Relaxed structures: Fm-3m SrF2(110) on Pnma CsPbBr3(010)

6 cells of SrF2(110) on 2 of CsPbBr3(010), with [1-10] along [001]; the film is strained by −2.7% and −2.8% in the plane and +2.5% along its normal. The learned potential PET-MAD placed the film on the substrate, for up to three pairs of terminations. DFT then relaxed up to 6 Å on each side of the interface, with the rest of the substrate held and the rest of the film rigid, and the same atoms of each slab alone.

The interface (48 Br, 16 Cs, 108 F, 16 Pb and 54 Sr atoms), relaxed in r2SCAN+rVV10:
242
Lattice="7.9385 0 0 0 16.858 0 0 0 53.76" pbc="T T F"
Br 0.334 0.029 6.743
Br 3.622 4.257 6.747
Br 0.334 8.458 6.743
Br 3.622 12.686 6.747
Cs 7.91 3.66 7.03
Cs 4.011 7.874 7.03
Cs 7.91 12.089 7.03
Cs 4.011 16.303 7.03
Br 5.485 1.664 9.349
Br 5.485 10.093 9.349
Br 6.424 5.88 9.351
Br 6.424 14.309 9.351
Pb 3.96 4.213 9.67
Pb 0.011 8.424 9.666
Pb 3.96 12.642 9.67
Pb 0.011 16.853 9.666
Br 1.503 2.573 10.139
Br 2.468 6.785 10.139
Br 1.503 11.002 10.139
Br 2.468 15.214 10.139
Cs 3.791 0.582 12.701
Br 4.482 4.184 12.701
Cs 0.179 4.796 12.701
Br 7.426 8.398 12.701
Cs 3.791 9.011 12.701
Br 4.482 12.613 12.701
Cs 0.179 13.225 12.701
Br 7.426 16.827 12.701
Br 1.507 2.561 15.232
Br 2.463 6.776 15.232
Br 1.507 10.99 15.232
Br 2.463 15.204 15.232
Pb 0 0 15.64
Pb 3.969 4.215 15.64
Pb 0 8.429 15.64
Pb 3.969 12.643 15.64
Br 5.476 1.653 16.049
Br 6.432 5.868 16.049
Br 5.476 10.083 16.049
Br 6.432 14.297 16.049
Br 0.513 0.031 18.58
Cs 7.76 3.633 18.58
Br 3.457 4.245 18.58
Cs 4.148 7.847 18.58
Br 0.513 8.46 18.58
Cs 7.76 12.062 18.58
Br 3.457 12.674 18.58
Cs 4.148 16.276 18.58
Br 5.476 1.653 21.111
Br 6.432 5.868 21.111
Br 5.476 10.083 21.111
Br 6.432 14.297 21.111
Pb 0 0 21.519
Pb 3.969 4.215 21.519
Pb 0 8.429 21.519
Pb 3.969 12.643 21.519
Br 1.507 2.561 21.927
Br 2.463 6.776 21.927
Br 1.507 10.99 21.927
Br 2.463 15.204 21.927
Cs 3.763 0.797 24.284
Cs 0.165 13.123 24.309
Br 4.512 12.289 24.417
Br 7.331 16.747 24.438
Br 4.161 4.361 24.594
Cs 0.048 4.705 24.611
Br 7.657 8.549 24.563
Cs 3.913 8.561 24.718
Br 2.455 15.343 26.576
Br 2.031 6.519 27.248
Br 1.515 11.259 27.233
Pb 3.951 12.978 27.215
Br 5.617 1.764 27.286
Br 1.61 2.341 27.263
Br 6.01 6.326 27.307
Pb 7.845 16.638 27.327
Br 6.653 13.995 27.489
Pb 7.778 8.828 27.579
Br 5.297 10.207 27.802
Pb 3.883 4.199 27.863
F 3.798 13.632 29.645
F 7.808 16.653 29.884
F 7.794 8.211 30.003
F 3.828 2.69 30.101
F 3.822 5.323 30.079
Sr 1.852 1.24 30.291
Sr 5.787 1.203 30.329
Sr 1.826 6.776 30.349
F 7.789 10.917 30.278
Sr 1.792 12.321 30.311
Sr 5.843 12.32 30.302
F 7.775 2.505 30.43
F 7.772 5.469 30.437
Sr 5.791 6.813 30.35
F 3.793 8.098 30.442
F 7.808 13.713 30.437
F 3.807 16.703 30.357
F 3.797 11.083 30.5
F 1.876 2.549 32.347
Sr 3.816 3.984 32.325
Sr 7.777 3.987 32.326
Sr 3.806 9.592 32.346
Sr 7.78 9.613 32.333
F 1.923 13.786 32.3
F 5.708 13.786 32.283
Sr 7.79 15.183 32.279
Sr 3.811 15.267 32.288
F 1.763 16.671 32.3
F 5.864 16.652 32.32
F 5.75 2.544 32.366
F 1.876 5.407 32.363
F 5.746 5.419 32.361
F 1.765 8.154 32.361
F 5.85 8.166 32.366
F 1.794 11.029 32.405
F 5.823 11.03 32.397
Sr 1.819 1.172 34.43
Sr 5.803 1.169 34.439
F 3.811 2.604 34.431
F 7.781 2.603 34.428
F 3.811 5.35 34.433
F 7.778 5.357 34.428
Sr 1.822 6.793 34.447
Sr 5.796 6.795 34.448
F 3.808 8.216 34.439
F 7.779 8.228 34.448
F 3.811 10.987 34.448
F 7.779 10.989 34.444
Sr 1.834 12.42 34.433
Sr 5.787 12.42 34.428
F 3.813 13.876 34.425
F 7.78 13.857 34.377
F 3.809 16.599 34.38
F 7.783 16.586 34.425
F 1.825 2.553 36.516
F 5.794 2.553 36.516
Sr 3.809 3.986 36.516
Sr 7.779 3.986 36.516
F 1.825 5.418 36.516
F 5.794 5.418 36.516
F 1.825 8.172 36.516
F 5.794 8.172 36.516
Sr 3.809 9.605 36.516
Sr 7.779 9.605 36.516
F 1.825 11.038 36.516
F 5.794 11.038 36.516
F 1.825 13.791 36.516
F 5.794 13.791 36.516
Sr 3.809 15.225 36.516
Sr 7.779 15.225 36.516
F 1.825 16.657 36.516
F 5.794 16.657 36.516
Sr 1.825 1.176 38.607
Sr 5.794 1.176 38.607
F 3.81 2.609 38.607
F 7.779 2.609 38.607
F 3.81 5.362 38.607
F 7.779 5.362 38.607
Sr 1.825 6.796 38.607
Sr 5.794 6.796 38.607
F 3.81 8.228 38.607
F 7.779 8.228 38.607
F 3.81 10.982 38.607
F 7.779 10.982 38.607
Sr 1.825 12.415 38.607
Sr 5.794 12.415 38.607
F 3.81 13.848 38.607
F 7.779 13.848 38.607
F 3.81 16.601 38.607
F 7.779 16.601 38.607
F 1.825 2.553 40.699
F 5.794 2.553 40.699
Sr 3.809 3.986 40.699
Sr 7.779 3.986 40.699
F 1.825 5.418 40.698
F 5.794 5.418 40.698
F 1.825 8.172 40.699
F 5.794 8.172 40.699
Sr 3.809 9.605 40.699
Sr 7.779 9.605 40.699
F 1.825 11.038 40.698
F 5.794 11.038 40.698
F 1.825 13.791 40.699
F 5.794 13.791 40.699
Sr 3.809 15.225 40.699
Sr 7.779 15.225 40.699
F 1.825 16.657 40.698
F 5.794 16.657 40.698
Sr 1.825 1.176 42.77
Sr 5.794 1.176 42.77
F 3.81 2.612 42.8
F 7.779 2.612 42.8
F 3.81 5.357 42.8
F 7.779 5.357 42.8
Sr 1.825 6.795 42.77
Sr 5.794 6.795 42.77
F 3.81 8.232 42.8
F 7.779 8.232 42.8
F 3.81 10.976 42.8
F 7.779 10.976 42.8
Sr 1.825 12.414 42.77
Sr 5.794 12.414 42.77
F 3.81 13.851 42.8
F 7.779 13.851 42.8
F 3.81 16.595 42.8
F 7.779 16.595 42.8
F 1.825 2.551 44.859
F 5.795 2.551 44.859
Sr 3.809 3.986 44.938
Sr 7.778 3.986 44.938
F 1.825 5.419 44.859
F 5.795 5.419 44.859
F 1.825 8.17 44.859
F 5.795 8.17 44.859
Sr 3.809 9.605 44.938
Sr 7.778 9.605 44.938
F 1.825 11.039 44.859
F 5.795 11.039 44.859
F 1.825 13.79 44.859
F 5.795 13.79 44.859
Sr 3.809 15.224 44.938
Sr 7.778 15.224 44.938
F 1.825 16.658 44.859
F 5.795 16.658 44.859
Sr 1.826 1.175 46.832
Sr 5.795 1.175 46.832
Sr 1.826 6.794 46.832
Sr 5.795 6.794 46.832
Sr 1.826 12.413 46.832
Sr 5.795 12.413 46.832
F 3.811 2.54 46.963
F 7.78 2.54 46.963
F 3.812 5.426 46.969
F 7.781 5.426 46.969
F 3.811 8.159 46.963
F 7.78 8.159 46.963
F 3.812 11.045 46.969
F 7.781 11.045 46.969
F 3.811 13.779 46.963
F 7.78 13.779 46.963
F 3.812 16.665 46.969
F 7.781 16.665 46.969

The strained slab of Fm-3m SrF2(110) alone (108 F and 54 Sr atoms), relaxed in r2SCAN+rVV10:
162
Lattice="7.9385 0 0 0 16.858 0 0 0 30.24" pbc="T T F"
F 3.806 2.545 6.764
F 7.776 2.544 6.766
F 3.805 5.431 6.758
F 7.775 5.431 6.759
F 3.805 8.165 6.765
F 7.774 8.166 6.765
F 7.774 11.05 6.758
F 3.804 11.05 6.759
F 3.804 13.784 6.765
F 7.772 13.785 6.766
F 3.807 16.669 6.759
F 7.776 16.67 6.756
Sr 1.821 1.179 6.896
Sr 5.791 1.18 6.895
Sr 1.82 6.799 6.895
Sr 5.789 6.799 6.896
Sr 1.819 12.419 6.895
Sr 5.788 12.418 6.895
Sr 3.803 3.99 8.788
Sr 7.772 3.99 8.789
Sr 3.802 9.61 8.788
Sr 7.771 9.61 8.788
Sr 3.802 15.23 8.788
Sr 7.77 15.229 8.788
F 1.82 2.556 8.87
F 5.79 2.556 8.868
F 1.819 5.424 8.867
F 5.789 5.424 8.868
F 1.819 8.175 8.868
F 5.788 8.176 8.868
F 1.817 11.044 8.868
F 5.788 11.043 8.869
F 1.819 13.795 8.868
F 5.787 13.794 8.868
F 1.818 16.662 8.868
F 5.791 16.662 8.867
F 3.804 2.619 10.931
F 7.773 2.618 10.93
F 3.804 5.361 10.93
F 7.773 5.361 10.929
F 3.803 8.237 10.931
F 7.773 8.238 10.931
F 3.803 10.98 10.929
F 7.773 10.98 10.929
F 3.803 13.857 10.93
F 7.773 13.857 10.93
F 3.804 16.599 10.929
F 7.773 16.599 10.93
Sr 1.818 1.181 10.959
Sr 5.788 1.181 10.959
Sr 1.818 6.8 10.959
Sr 5.787 6.8 10.958
Sr 1.818 12.42 10.958
Sr 5.786 12.419 10.959
F 1.819 2.557 13.031
F 5.788 2.557 13.031
Sr 3.803 3.99 13.03
Sr 7.772 3.99 13.03
F 1.819 5.423 13.03
F 5.788 5.423 13.03
F 1.819 8.177 13.031
F 5.788 8.177 13.031
Sr 3.803 9.61 13.03
Sr 7.772 9.61 13.03
F 1.819 11.042 13.03
F 5.788 11.042 13.03
F 1.819 13.796 13.031
F 5.788 13.796 13.031
Sr 3.803 15.229 13.03
Sr 7.772 15.229 13.03
F 1.819 16.662 13.03
F 5.788 16.662 13.03
Sr 1.819 1.181 15.122
Sr 5.788 1.181 15.122
F 3.803 2.613 15.122
F 7.773 2.613 15.122
F 3.803 5.367 15.122
F 7.773 5.367 15.122
Sr 1.819 6.8 15.122
Sr 5.788 6.8 15.122
F 3.803 8.233 15.122
F 7.773 8.233 15.122
F 3.803 10.986 15.122
F 7.773 10.986 15.122
Sr 1.819 12.419 15.122
Sr 5.788 12.419 15.122
F 3.803 13.852 15.122
F 7.773 13.852 15.122
F 3.803 16.605 15.122
F 7.773 16.605 15.122
F 1.819 2.557 17.213
F 5.788 2.557 17.213
Sr 3.803 3.99 17.213
Sr 7.772 3.99 17.213
F 1.819 5.423 17.213
F 5.788 5.423 17.213
F 1.819 8.177 17.213
F 5.788 8.177 17.213
Sr 3.803 9.61 17.213
Sr 7.772 9.61 17.213
F 1.819 11.042 17.213
F 5.788 11.042 17.213
F 1.819 13.796 17.213
F 5.788 13.796 17.213
Sr 3.803 15.229 17.213
Sr 7.772 15.229 17.213
F 1.819 16.662 17.213
F 5.788 16.662 17.213
Sr 1.818 1.18 19.284
Sr 5.787 1.18 19.284
F 3.804 2.617 19.314
F 7.773 2.617 19.314
F 3.804 5.361 19.315
F 7.773 5.361 19.315
Sr 1.818 6.8 19.284
Sr 5.787 6.8 19.284
F 3.804 8.236 19.314
F 7.773 8.236 19.314
F 3.804 10.98 19.315
F 7.773 10.98 19.315
Sr 1.818 12.419 19.284
Sr 5.787 12.419 19.284
F 3.804 13.855 19.314
F 7.773 13.855 19.314
F 3.804 16.6 19.315
F 7.773 16.6 19.315
F 1.819 2.555 21.374
F 5.789 2.555 21.374
F 1.819 5.424 21.374
F 5.788 5.424 21.374
F 1.819 8.175 21.374
F 5.789 8.175 21.374
F 1.819 11.043 21.374
F 5.788 11.043 21.374
F 1.819 13.794 21.374
F 5.789 13.794 21.374
F 1.819 16.662 21.374
F 5.788 16.662 21.374
Sr 3.803 3.99 21.453
Sr 7.772 3.99 21.453
Sr 3.803 9.609 21.453
Sr 7.772 9.609 21.453
Sr 3.803 15.229 21.453
Sr 7.772 15.229 21.453
Sr 1.82 1.179 23.347
Sr 5.789 1.179 23.347
Sr 1.82 6.798 23.347
Sr 5.789 6.798 23.347
Sr 1.82 12.418 23.347
Sr 5.789 12.418 23.347
F 3.805 2.545 23.477
F 7.774 2.545 23.477
F 3.805 5.43 23.484
F 7.775 5.43 23.484
F 3.805 8.164 23.477
F 7.774 8.164 23.477
F 3.805 11.05 23.484
F 7.775 11.05 23.484
F 3.805 13.783 23.477
F 7.774 13.783 23.477
F 3.805 16.669 23.484
F 7.775 16.669 23.484

The interface (48 Br, 16 Cs, 108 F, 16 Pb and 54 Sr atoms), relaxed in r2SCAN+rVV10:
242
Lattice="7.9385 0 0 0 16.858 0 0 0 53.76" pbc="T T F"
Br 1.505 2.503 6.68
Br 2.477 6.724 6.68
Br 1.505 10.932 6.68
Br 2.477 15.153 6.68
Pb 3.928 4.142 6.902
Pb 0.044 8.354 6.903
Pb 3.928 12.571 6.902
Pb 0.044 16.783 6.903
Br 5.606 1.722 7.461
Br 6.309 5.936 7.468
Br 5.606 10.151 7.461
Br 6.309 14.365 7.468
Br 0.515 0.004 9.728
Br 3.457 4.221 9.732
Br 0.515 8.433 9.728
Br 3.457 12.65 9.732
Cs 7.768 3.653 9.779
Cs 4.153 7.87 9.778
Cs 7.768 12.082 9.779
Cs 4.153 16.299 9.778
Br 5.476 1.653 12.325
Br 6.432 5.868 12.325
Br 5.476 10.083 12.325
Br 6.432 14.297 12.325
Pb 0 0 12.733
Pb 3.969 4.215 12.733
Pb 0 8.429 12.733
Pb 3.969 12.643 12.733
Br 1.507 2.561 13.141
Br 2.463 6.776 13.141
Br 1.507 10.99 13.141
Br 2.463 15.204 13.141
Cs 3.791 0.582 15.672
Br 4.482 4.184 15.672
Cs 0.179 4.796 15.672
Br 7.426 8.398 15.672
Cs 3.791 9.011 15.672
Br 4.482 12.613 15.672
Cs 0.179 13.225 15.672
Br 7.426 16.827 15.672
Br 1.507 2.561 18.203
Br 2.463 6.776 18.203
Br 1.507 10.99 18.203
Br 2.463 15.204 18.203
Pb 0 0 18.612
Pb 3.969 4.215 18.612
Pb 0 8.429 18.612
Pb 3.969 12.643 18.612
Br 5.476 1.653 19.02
Br 6.432 5.868 19.02
Br 5.476 10.083 19.02
Br 6.432 14.297 19.02
Br 0.513 0.031 21.551
Cs 7.76 3.633 21.551
Br 3.457 4.245 21.551
Cs 4.148 7.847 21.551
Br 0.513 8.46 21.551
Cs 7.76 12.062 21.551
Br 3.457 12.674 21.551
Cs 4.148 16.276 21.551
Br 6.464 14.266 24.069
Br 5.414 1.526 24.166
Br 6.317 5.824 24.221
Br 5.598 10.176 24.222
Pb 3.957 12.755 24.427
Pb 0.017 8.302 24.47
Pb 3.894 3.994 24.619
Br 1.605 10.871 24.598
Br 2.54 15.29 24.579
Pb 0.025 16.811 24.683
Br 2.44 6.695 25.125
Br 1.346 2.582 25.312
Cs 7.551 12.404 27.064
Cs 3.569 9.408 27.156
Br 4.588 3.646 27.45
Br 7.635 8.737 27.46
Br 4.041 12.981 27.451
Br 0.033 16.061 27.541
Cs 7.814 5.161 27.61
Cs 3.762 16.783 27.605
F 2.991 1.218 30.235
F 2.999 9.625 30.167
F 6.984 12.476 30.151
F 3.002 15.303 30.244
F 7.008 4.021 30.256
F 6.937 6.808 30.288
F 2.929 6.89 30.315
F 6.848 1.269 30.411
Sr 4.922 2.711 30.404
F 2.845 3.976 30.434
Sr 0.942 8.284 30.41
Sr 4.912 13.801 30.406
Sr 0.957 13.984 30.415
Sr 0.956 2.519 30.454
Sr 4.96 8.198 30.499
F 6.87 9.603 30.479
F 2.856 12.528 30.464
F 6.835 15.201 30.491
F 0.966 1.221 32.444
F 4.89 1.289 32.429
F 0.928 3.966 32.441
F 4.939 4.036 32.418
Sr 2.912 5.435 32.359
Sr 6.931 5.424 32.361
F 4.932 6.849 32.448
F 0.944 6.889 32.413
F 0.983 9.635 32.414
F 4.884 9.617 32.442
Sr 2.925 11.074 32.359
Sr 6.917 11.079 32.361
F 0.911 12.534 32.421
F 4.947 12.472 32.418
F 4.88 15.217 32.444
F 0.974 15.279 32.432
Sr 2.962 16.678 32.352
Sr 6.865 16.68 32.388
F 2.937 1.194 34.495
F 6.894 1.202 34.502
Sr 0.949 2.622 34.518
Sr 4.913 2.64 34.507
F 2.928 4.072 34.488
F 6.904 4.07 34.497
F 2.929 6.817 34.49
F 6.908 6.814 34.487
Sr 0.95 8.255 34.508
Sr 4.917 8.252 34.519
F 2.93 9.688 34.503
F 6.905 9.691 34.476
F 2.928 12.429 34.478
F 6.901 12.435 34.505
Sr 0.946 13.879 34.505
Sr 4.913 13.866 34.51
F 2.932 15.309 34.499
F 6.896 15.305 34.5
F 0.947 1.255 36.582
F 4.916 1.255 36.582
F 0.947 4.009 36.582
F 4.916 4.009 36.582
Sr 2.931 5.442 36.582
Sr 6.9 5.442 36.582
F 0.947 6.875 36.582
F 4.916 6.875 36.582
F 0.947 9.628 36.582
F 4.916 9.628 36.582
Sr 2.931 11.062 36.582
Sr 6.9 11.062 36.582
F 0.947 12.494 36.582
F 4.916 12.494 36.582
F 0.947 15.248 36.582
F 4.916 15.248 36.582
Sr 2.931 16.681 36.582
Sr 6.9 16.681 36.582
F 2.931 1.199 38.673
F 6.9 1.199 38.673
Sr 0.946 2.632 38.673
Sr 4.916 2.632 38.673
F 2.931 4.065 38.673
F 6.9 4.065 38.673
F 2.931 6.819 38.673
F 6.9 6.819 38.673
Sr 0.946 8.252 38.673
Sr 4.916 8.252 38.673
F 2.931 9.684 38.673
F 6.9 9.684 38.673
F 2.931 12.438 38.673
F 6.9 12.438 38.673
Sr 0.946 13.871 38.673
Sr 4.916 13.871 38.673
F 2.931 15.304 38.673
F 6.9 15.304 38.673
F 0.947 1.255 40.764
F 4.916 1.255 40.764
F 0.947 4.009 40.765
F 4.916 4.009 40.765
Sr 2.931 5.442 40.765
Sr 6.9 5.442 40.765
F 0.947 6.875 40.764
F 4.916 6.875 40.764
F 0.947 9.628 40.765
F 4.916 9.628 40.765
Sr 2.931 11.062 40.765
Sr 6.9 11.062 40.765
F 0.947 12.494 40.764
F 4.916 12.494 40.764
F 0.947 15.248 40.765
F 4.916 15.248 40.765
Sr 2.931 16.681 40.765
Sr 6.9 16.681 40.765
Sr 0.946 2.632 42.836
Sr 4.915 2.632 42.836
Sr 0.946 8.251 42.836
Sr 4.915 8.251 42.836
Sr 0.946 13.871 42.836
Sr 4.915 13.871 42.836
F 2.932 1.194 42.866
F 6.901 1.194 42.866
F 2.932 4.069 42.866
F 6.901 4.069 42.866
F 2.932 6.813 42.866
F 6.901 6.813 42.866
F 2.932 9.688 42.866
F 6.901 9.688 42.866
F 2.932 12.432 42.866
F 6.901 12.432 42.866
F 2.932 15.307 42.866
F 6.901 15.307 42.866
F 0.947 1.256 44.926
F 4.916 1.256 44.926
F 0.947 4.007 44.925
F 4.916 4.007 44.925
F 0.947 6.876 44.926
F 4.916 6.876 44.926
F 0.947 9.627 44.925
F 4.916 9.627 44.925
F 0.947 12.495 44.926
F 4.916 12.495 44.926
F 0.947 15.246 44.925
F 4.916 15.246 44.925
Sr 2.93 5.442 45.004
Sr 6.899 5.442 45.004
Sr 2.93 11.061 45.004
Sr 6.899 11.061 45.004
Sr 2.93 16.68 45.004
Sr 6.899 16.68 45.004
Sr 0.948 2.631 46.898
Sr 4.917 2.631 46.898
Sr 0.948 8.25 46.898
Sr 4.917 8.25 46.898
Sr 0.948 13.869 46.898
Sr 4.917 13.869 46.898
F 2.933 1.263 47.035
F 6.902 1.263 47.035
F 2.933 3.996 47.029
F 6.902 3.996 47.029
F 2.933 6.882 47.035
F 6.902 6.882 47.035
F 2.933 9.616 47.029
F 6.902 9.616 47.029
F 2.933 12.502 47.035
F 6.902 12.502 47.035
F 2.933 15.235 47.029
F 6.902 15.235 47.029
